Relaxed structures from a DFT study of Ag at the coincidence interface of Mo(001) with TiN(001)

They can include metastable forms and reference structures, such as a clean host or a free molecule. Learned potentials proposed many of the starting structures, and made any amorphous part.

A slab (AgMo73N36Ti36), relaxed in r2SCAN with the first 26 atoms held:
146
Lattice="6.3013 6.3013 0 -6.3013 6.3013 0 0 0 35.49" pbc="T T F"
Ti 0.128 2.231 12.841
N -2.032 6.373 12.768
Ti 2.118 4.221 12.874
Ti 0.077 6.375 12.884
Ti -2.03 8.482 12.884
Ti 2.101 8.51 12.869
Ti 0.106 10.506 12.869
Ti -2.035 4.213 12.968
N -4.114 4.291 12.956
N 0.045 4.298 12.969
N 4.235 4.281 12.975
N 2.178 6.338 12.975
Ti -4.191 6.37 12.968
Ti 4.269 6.372 12.971
N 0.043 8.448 12.971
N -4.107 8.45 12.969
N 0.029 0.049 13.082
N -2.054 2.132 13.082
Mo -3.588 4.816 15.112
Mo -0.289 4.812 15.117
Mo 2.977 5.08 15.126
Mo -3.592 8.115 15.117
Mo -0.277 8.128 15.126
Mo -0.518 1.585 15.201
Mo 3.044 7.966 15.172
Mo -0.438 11.449 15.172
N 0.052 2.154 6.526
N -2.043 4.257 6.494
N 2.161 4.261 6.509
N -4.145 6.36 6.495
N 0.057 6.359 6.498
N 4.258 6.359 6.512
N -2.044 8.46 6.498
N 2.162 8.456 6.517
N 0.053 10.565 6.517
Ti 0.056 0.057 6.684
Ti -2.045 2.159 6.684
Ti -4.143 4.261 6.677
Ti 0.056 4.26 6.675
Ti 4.256 4.259 6.678
Ti -2.044 6.358 6.652
Ti 2.158 6.358 6.679
Ti -4.143 8.457 6.675
Ti 0.056 8.458 6.673
N -2.044 6.359 8.646
N 0.056 0.059 8.691
N -2.043 2.158 8.69
Ti 0.06 2.162 8.718
N -4.142 4.262 8.68
Ti -2.045 4.255 8.668
N 0.053 4.26 8.674
Ti 2.151 4.252 8.69
N 4.259 4.259 8.678
Ti -4.149 6.359 8.668
Ti 0.061 6.36 8.676
N 2.158 6.361 8.679
Ti 4.259 6.361 8.692
N -4.143 8.456 8.674
Ti -2.043 8.463 8.676
N 0.055 8.458 8.669
Ti 2.152 8.466 8.702
Ti 0.063 10.555 8.701
Ti 0.04 0.057 10.83
Ti -2.046 2.142 10.833
N 0.057 2.16 10.809
N -2.043 4.247 10.832
Ti -4.12 4.283 10.79
Ti 0.038 4.277 10.782
N 2.156 4.258 10.807
Ti 4.254 4.293 10.809
Ti -2.057 6.347 10.798
N -4.156 6.36 10.831
N 0.064 6.362 10.81
Ti 2.19 6.356 10.807
Ti -4.126 8.442 10.782
N -2.042 8.469 10.811
Ti 0.047 8.451 10.768
N 2.159 8.462 10.813
N 0.058 10.562 10.813
N 4.263 6.365 10.853
Mo 1.242 3.347 16.613
Mo -1.913 6.49 16.562
Mo 1.224 6.498 16.611
Mo -1.906 9.627 16.607
Mo 1.231 9.636 16.621
Mo -1.91 3.365 16.652
Mo -5.04 6.495 16.651
Mo 4.383 6.487 16.806
Mo -3.481 4.925 18.237
Mo -0.337 4.929 18.228
Mo 2.801 4.905 18.235
Mo -3.475 8.068 18.23
Mo -0.343 8.06 18.234
Mo 2.796 8.077 18.245
Mo -0.327 11.201 18.249
Mo -0.326 1.778 18.257
Mo 1.238 3.342 19.792
Mo -1.912 3.351 19.802
Mo -5.056 6.492 19.799
Mo -1.912 6.495 19.763
Mo 1.231 6.49 19.794
Mo -1.915 9.635 19.783
Mo 1.237 9.643 19.802
Mo 4.389 6.492 19.854
Mo -0.34 1.769 21.389
Mo -3.487 4.917 21.39
Mo -0.339 4.92 21.377
Mo 2.811 4.915 21.392
Mo -3.485 8.067 21.38
Mo -0.339 8.067 21.396
Mo 2.813 8.068 21.379
Mo -0.338 11.216 21.386
Mo 1.236 3.345 22.946
Mo -5.067 6.49 22.947
Mo -1.912 6.495 22.935
Mo -1.913 9.64 22.94
Mo -1.919 3.342 22.957
Mo 1.235 6.497 22.972
Mo 4.383 6.491 22.974
Mo 1.233 9.638 22.973
Mo -0.365 1.768 24.52
Mo -3.484 4.905 24.527
Mo -0.348 4.936 24.521
Mo 2.814 4.928 24.526
Mo -3.461 8.067 24.526
Mo 2.8 8.068 24.499
Mo -0.347 11.201 24.522
Mo -0.326 8.067 24.563
Mo 1.231 3.341 26.065
Mo -5.071 6.491 26.064
Mo -1.921 6.473 26.09
Mo 1.263 6.477 26.147
Mo -1.922 9.661 26.091
Mo 1.264 9.656 26.146
Mo -1.929 3.332 26.151
Mo 4.372 6.503 26.153
Mo 2.834 8.069 27.503
Mo -0.256 1.77 27.619
Mo 2.752 4.805 27.591
Mo -0.305 4.86 27.587
Mo -3.542 5.023 27.592
Mo -0.301 11.282 27.587
Mo -3.551 8.066 27.665
Ag -0.383 8.069 27.879
Mo 1.254 3.361 28.964
Mo -5.043 6.475 28.961

A slab (AgMo74N36Ti36), relaxed in r2SCAN with the first 26 atoms held:
147
Lattice="6.3013 6.3013 0 -6.3013 6.3013 0 0 0 35.49" pbc="T T F"
Ti 0.128 2.231 12.841
N -2.032 6.373 12.768
Ti 2.118 4.221 12.874
Ti 0.077 6.375 12.884
Ti -2.03 8.482 12.884
Ti 2.101 8.51 12.869
Ti 0.106 10.506 12.869
Ti -2.035 4.213 12.968
N -4.114 4.291 12.956
N 0.045 4.298 12.969
N 4.235 4.281 12.975
N 2.178 6.338 12.975
Ti -4.191 6.37 12.968
Ti 4.269 6.372 12.971
N 0.043 8.448 12.971
N -4.107 8.45 12.969
N 0.029 0.049 13.082
N -2.054 2.132 13.082
Mo -3.588 4.816 15.112
Mo -0.289 4.812 15.117
Mo 2.977 5.08 15.126
Mo -3.592 8.115 15.117
Mo -0.277 8.128 15.126
Mo -0.518 1.585 15.201
Mo 3.044 7.966 15.172
Mo -0.438 11.449 15.172
N 0.052 2.156 6.526
N -2.043 4.259 6.495
N 2.16 4.264 6.509
N -4.146 6.362 6.495
N 0.057 6.362 6.499
N 4.257 6.362 6.512
N -2.044 8.463 6.498
N 2.162 8.458 6.517
N 0.053 10.567 6.517
Ti 0.056 0.06 6.684
Ti -2.045 2.161 6.684
Ti 2.157 2.158 6.675
Ti -4.143 4.263 6.677
Ti 0.055 4.263 6.675
Ti 4.256 4.261 6.679
Ti -2.045 6.361 6.652
Ti 2.158 6.361 6.679
Ti 0.056 8.46 6.673
N -2.045 6.361 8.646
N 0.056 0.061 8.691
N -2.043 2.16 8.691
Ti 0.06 2.164 8.717
N 2.158 2.157 8.674
N -4.142 4.264 8.68
Ti -2.045 4.257 8.668
N 0.053 4.263 8.674
Ti 2.15 4.254 8.69
N 4.259 4.261 8.679
Ti -4.149 6.361 8.668
Ti 0.061 6.362 8.676
N 2.157 6.363 8.679
Ti 4.259 6.363 8.692
Ti -2.043 8.465 8.676
N 0.055 8.46 8.669
Ti 2.152 8.468 8.702
Ti 0.062 10.557 8.701
Ti 0.039 0.058 10.831
Ti -2.046 2.144 10.833
N 0.057 2.162 10.809
N -2.043 4.249 10.832
Ti -4.121 4.285 10.791
Ti 0.038 4.279 10.782
N 2.155 4.259 10.808
Ti 4.254 4.294 10.809
Ti -2.057 6.348 10.799
N -4.156 6.362 10.831
N 0.064 6.363 10.81
Ti 2.19 6.358 10.807
Ti -4.126 8.443 10.782
N -2.042 8.47 10.811
Ti 0.046 8.452 10.769
N 2.158 8.463 10.813
N 0.058 10.563 10.813
N 4.263 6.367 10.853
Mo 1.239 3.347 16.613
Mo -1.916 6.491 16.564
Mo 1.221 6.499 16.613
Mo -1.909 9.628 16.61
Mo 1.229 9.638 16.624
Mo -1.912 3.366 16.652
Mo -5.042 6.497 16.652
Mo 4.38 6.488 16.806
Mo -3.486 4.925 18.234
Mo -0.343 4.931 18.23
Mo 2.795 4.907 18.233
Mo -3.48 8.068 18.231
Mo -0.349 8.062 18.228
Mo 2.789 8.079 18.247
Mo -0.333 11.202 18.25
Mo -0.331 1.779 18.258
Mo 1.231 3.345 19.793
Mo -1.92 3.353 19.802
Mo -5.063 6.493 19.799
Mo -1.92 6.496 19.769
Mo 1.223 6.492 19.799
Mo -1.923 9.638 19.786
Mo 1.229 9.644 19.806
Mo 4.381 6.494 19.855
Mo -0.347 1.77 21.393
Mo -3.497 4.919 21.381
Mo -0.347 4.92 21.381
Mo 2.801 4.916 21.386
Mo -3.496 8.069 21.383
Mo -0.351 8.068 21.376
Mo 2.803 8.07 21.385
Mo -0.347 11.218 21.389
Mo 1.226 3.351 22.943
Mo -5.077 6.494 22.943
Mo -1.922 6.494 22.948
Mo -1.925 9.645 22.95
Mo -1.926 3.342 22.955
Mo 1.226 6.5 22.985
Mo 4.373 6.494 22.974
Mo 1.225 9.642 22.978
Mo -0.371 1.767 24.526
Mo -3.498 4.906 24.525
Mo -0.356 4.934 24.531
Mo 2.801 4.93 24.53
Mo -3.479 8.066 24.527
Mo -0.343 8.068 24.517
Mo 2.788 8.07 24.518
Mo -0.354 11.205 24.524
Mo -1.945 3.343 26.126
Mo 1.224 3.349 26.069
Mo -5.078 6.48 26.066
Mo -1.912 6.511 26.14
Mo 4.357 6.511 26.145
Mo -1.911 9.642 26.123
Mo 1.222 6.512 26.18
Mo 1.223 9.626 26.18
Mo -0.49 8.101 27.547
Mo 2.922 8.103 27.545
Mo -0.275 1.761 27.646
Mo -0.32 4.804 27.595
Mo 2.759 4.793 27.597
Mo -3.564 5.007 27.585
Mo -3.578 8.057 27.646
Mo -0.289 11.311 27.587
Mo 1.218 3.394 29.003
Mo -5.079 6.512 28.989
Ag 1.221 6.478 29.279

A slab (AgMo74N36Ti36), relaxed in r2SCAN with the first 26 atoms held:
147
Lattice="6.3013 6.3013 0 -6.3013 6.3013 0 0 0 35.49" pbc="T T F"
Ti 0.128 2.231 12.841
N -2.032 6.373 12.768
Ti 2.118 4.221 12.874
Ti 0.077 6.375 12.884
Ti -2.03 8.482 12.884
Ti 2.101 8.51 12.869
Ti 0.106 10.506 12.869
Ti -2.035 4.213 12.968
N -4.114 4.291 12.956
N 0.045 4.298 12.969
N 4.235 4.281 12.975
N 2.178 6.338 12.975
Ti -4.191 6.37 12.968
Ti 4.269 6.372 12.971
N 0.043 8.448 12.971
N -4.107 8.45 12.969
N 0.029 0.049 13.082
N -2.054 2.132 13.082
Mo -3.588 4.816 15.112
Mo -0.289 4.812 15.117
Mo 2.977 5.08 15.126
Mo -3.592 8.115 15.117
Mo -0.277 8.128 15.126
Mo -0.518 1.585 15.201
Mo 3.044 7.966 15.172
Mo -0.438 11.449 15.172
Ag 1.09 9.47 4.084
N 0.055 2.159 6.542
N -2.041 4.256 6.495
N 2.159 4.262 6.523
N -4.149 6.364 6.495
N 0.061 6.359 6.501
N 4.258 6.362 6.517
N -2.046 8.466 6.5
Ti -4.151 4.255 6.585
Ti -2.044 6.362 6.636
N 2.191 8.432 6.607
Ti 0.064 8.469 6.573
N 0.027 10.595 6.605
Ti 0.055 0.059 6.684
Ti -2.046 2.16 6.683
Ti 0.052 4.266 6.676
Ti 4.258 4.263 6.678
Ti 2.16 6.361 6.678
Ti -4.139 8.457 6.676
N -2.044 6.361 8.636
N 0.057 8.462 8.648
N 0.057 0.06 8.691
N -2.043 2.161 8.691
Ti 0.064 2.168 8.719
Ti 2.146 4.249 8.691
N -4.142 4.263 8.66
Ti -2.055 4.259 8.662
N 0.05 4.266 8.673
N 4.258 4.261 8.679
Ti -4.147 6.351 8.662
Ti 0.06 6.376 8.671
N 2.157 6.362 8.68
Ti 4.259 6.363 8.697
N -4.139 8.455 8.673
Ti -2.029 8.464 8.671
Ti 2.141 8.477 8.704
Ti 0.072 10.546 8.704
Ti 0.04 0.059 10.831
Ti -2.045 2.144 10.834
N 0.057 2.162 10.809
N -2.045 4.249 10.83
Ti -4.121 4.284 10.8
Ti 0.036 4.281 10.777
N 2.155 4.259 10.808
Ti 4.254 4.294 10.81
Ti -2.056 6.349 10.796
N -4.155 6.361 10.83
N 0.064 6.364 10.809
Ti 2.19 6.358 10.809
Ti -4.124 8.441 10.777
N -2.041 8.47 10.809
Ti 0.047 8.453 10.783
N 2.159 8.463 10.817
N 0.058 10.564 10.817
N 4.263 6.367 10.855
Mo 1.242 3.348 16.616
Mo -1.912 6.491 16.564
Mo 1.225 6.499 16.614
Mo -1.906 9.629 16.611
Mo 1.232 9.637 16.626
Mo -1.909 3.366 16.652
Mo -5.039 6.496 16.652
Mo 4.384 6.488 16.806
Mo -3.48 4.925 18.235
Mo -0.337 4.931 18.23
Mo 2.802 4.907 18.233
Mo -3.474 8.068 18.232
Mo -0.343 8.061 18.228
Mo 2.796 8.079 18.247
Mo -0.325 1.779 18.259
Mo -0.326 11.202 18.25
Mo 1.24 3.344 19.794
Mo -1.91 3.353 19.804
Mo -5.054 6.493 19.801
Mo -1.912 6.495 19.77
Mo 1.232 6.492 19.797
Mo -1.914 9.637 19.788
Mo 1.238 9.644 19.807
Mo 4.391 6.493 19.854
Mo -0.335 1.77 21.393
Mo -3.485 4.919 21.382
Mo -0.336 4.921 21.381
Mo 2.813 4.917 21.385
Mo -3.485 8.069 21.384
Mo -0.34 8.068 21.375
Mo 2.815 8.07 21.384
Mo -0.335 11.218 21.391
Mo 1.239 3.346 22.943
Mo -5.063 6.493 22.945
Mo -1.912 3.343 22.96
Mo -1.91 6.493 22.95
Mo 1.241 6.497 22.977
Mo 4.39 6.494 22.976
Mo -1.911 9.645 22.955
Mo 1.239 9.642 22.98
Mo -0.356 1.77 24.528
Mo -3.483 4.904 24.529
Mo -0.34 4.936 24.527
Mo 2.815 4.932 24.525
Mo -3.463 8.068 24.528
Mo -0.327 8.068 24.511
Mo 2.803 8.07 24.512
Mo -0.338 11.204 24.528
Mo -1.932 3.335 26.143
Mo 1.241 3.355 26.066
Mo -5.062 6.483 26.066
Mo -1.891 6.504 26.14
Mo 4.368 6.504 26.144
Mo -1.889 9.635 26.138
Mo 1.239 6.512 26.177
Mo 1.24 9.627 26.178
Mo -0.466 8.069 27.527
Mo 2.933 8.069 27.525
Mo -0.245 1.772 27.649
Mo -0.269 4.829 27.593
Mo 2.745 4.817 27.595
Mo -3.553 5.013 27.595
Mo -3.572 8.068 27.648
Mo -0.268 11.317 27.596
Mo 1.238 3.361 28.993
Mo -5.061 6.479 28.99

A slab (AgMo74N36Ti36), relaxed in r2SCAN with the first 26 atoms held:
147
Lattice="6.3013 6.3013 0 -6.3013 6.3013 0 0 0 35.49" pbc="T T F"
Ti 0.128 2.231 12.841
N -2.032 6.373 12.768
Ti 2.118 4.221 12.874
Ti 0.077 6.375 12.884
Ti -2.03 8.482 12.884
Ti 2.101 8.51 12.869
Ti 0.106 10.506 12.869
Ti -2.035 4.213 12.968
N -4.114 4.291 12.956
N 0.045 4.298 12.969
N 4.235 4.281 12.975
N 2.178 6.338 12.975
Ti -4.191 6.37 12.968
Ti 4.269 6.372 12.971
N 0.043 8.448 12.971
N -4.107 8.45 12.969
N 0.029 0.049 13.082
N -2.054 2.132 13.082
Mo -3.588 4.816 15.112
Mo -0.289 4.812 15.117
Mo 2.977 5.08 15.126
Mo -3.592 8.115 15.117
Mo -0.277 8.128 15.126
Mo -0.518 1.585 15.201
Mo 3.044 7.966 15.172
Mo -0.438 11.449 15.172
Ag -2.005 6.337 3.832
N 0.05 2.154 6.532
N -2.044 4.242 6.534
N 2.162 4.265 6.515
N -4.162 6.362 6.531
Ti -2.045 6.36 6.51
N 0.074 6.362 6.538
N 4.257 6.361 6.521
N -2.045 8.478 6.535
N 2.163 8.456 6.523
N 0.051 10.569 6.523
Ti 0.055 0.059 6.686
Ti -2.046 2.16 6.685
Ti -4.139 4.267 6.66
Ti 0.049 4.266 6.656
Ti 4.257 4.261 6.68
Ti 2.157 6.36 6.681
Ti -4.139 8.455 6.657
Ti 0.05 8.455 6.655
N -2.045 6.36 8.636
N -2.044 2.165 8.689
Ti 0.059 2.164 8.714
N 2.157 2.158 8.665
N -4.143 4.263 8.672
Ti -2.045 4.278 8.665
N 0.054 4.261 8.665
Ti 2.151 4.254 8.688
N -6.24 6.361 8.689
Ti -4.127 6.361 8.665
Ti 0.036 6.362 8.672
N 2.152 6.362 8.678
Ti 4.259 6.363 8.693
Ti -2.043 8.442 8.671
N 0.056 8.461 8.661
Ti 2.151 8.468 8.7
N -2.043 10.557 8.677
Ti 0.062 10.555 8.699
Ti 0.037 0.058 10.828
Ti -2.046 2.141 10.831
N 0.057 2.161 10.808
N -2.044 4.249 10.834
Ti -4.119 4.286 10.79
Ti 0.037 4.28 10.781
N 2.155 4.259 10.807
Ti 4.253 4.297 10.807
Ti -2.059 6.347 10.809
N -4.156 6.362 10.833
N 0.064 6.363 10.812
Ti 2.193 6.357 10.806
Ti -4.125 8.442 10.78
N -2.042 8.47 10.812
Ti 0.045 8.451 10.769
N 2.158 8.463 10.812
N 0.058 10.563 10.812
N 4.263 6.367 10.853
Mo 1.243 3.348 16.614
Mo -1.911 6.492 16.564
Mo 1.226 6.499 16.614
Mo -1.905 9.629 16.61
Mo 1.233 9.637 16.625
Mo -1.908 3.367 16.652
Mo -5.038 6.497 16.652
Mo 4.385 6.488 16.807
Mo -3.478 4.926 18.234
Mo -0.335 4.932 18.229
Mo 2.804 4.907 18.233
Mo -3.472 8.069 18.231
Mo -0.34 8.062 18.227
Mo 2.798 8.08 18.247
Mo -0.324 11.202 18.25
Mo -0.322 1.78 18.258
Mo 1.243 3.345 19.793
Mo -1.907 3.353 19.804
Mo -5.051 6.494 19.8
Mo -1.909 6.496 19.769
Mo 1.235 6.493 19.797
Mo -1.911 9.638 19.788
Mo 1.242 9.645 19.806
Mo 4.394 6.494 19.855
Mo -0.331 1.771 21.392
Mo -3.481 4.92 21.381
Mo -0.332 4.922 21.38
Mo 2.817 4.918 21.384
Mo -3.481 8.07 21.383
Mo -0.336 8.069 21.375
Mo 2.819 8.071 21.384
Mo -0.331 11.219 21.39
Mo 1.244 3.347 22.943
Mo -5.058 6.494 22.945
Mo -1.908 3.344 22.96
Mo -1.906 6.495 22.95
Mo 1.245 6.499 22.977
Mo 4.394 6.495 22.976
Mo -1.906 9.647 22.954
Mo 1.244 9.643 22.979
Mo -0.351 1.771 24.528
Mo -3.478 4.906 24.528
Mo -0.335 4.938 24.527
Mo 2.82 4.934 24.525
Mo -3.458 8.07 24.528
Mo -0.322 8.07 24.51
Mo 2.808 8.072 24.512
Mo -0.333 11.206 24.527
Mo -1.927 3.337 26.143
Mo 1.246 3.356 26.065
Mo -5.056 6.485 26.065
Mo -1.886 6.505 26.139
Mo 4.373 6.506 26.144
Mo -1.883 9.636 26.137
Mo 1.244 6.514 26.176
Mo 1.245 9.629 26.179
Mo -0.459 8.071 27.526
Mo 2.937 8.071 27.524
Mo -0.24 1.774 27.65
Mo -0.263 4.831 27.593
Mo 2.75 4.819 27.594
Mo -3.548 5.015 27.595
Mo -3.565 8.07 27.648
Mo -0.261 11.32 27.596
Mo 1.243 3.361 28.992
Mo -5.055 6.484 28.99
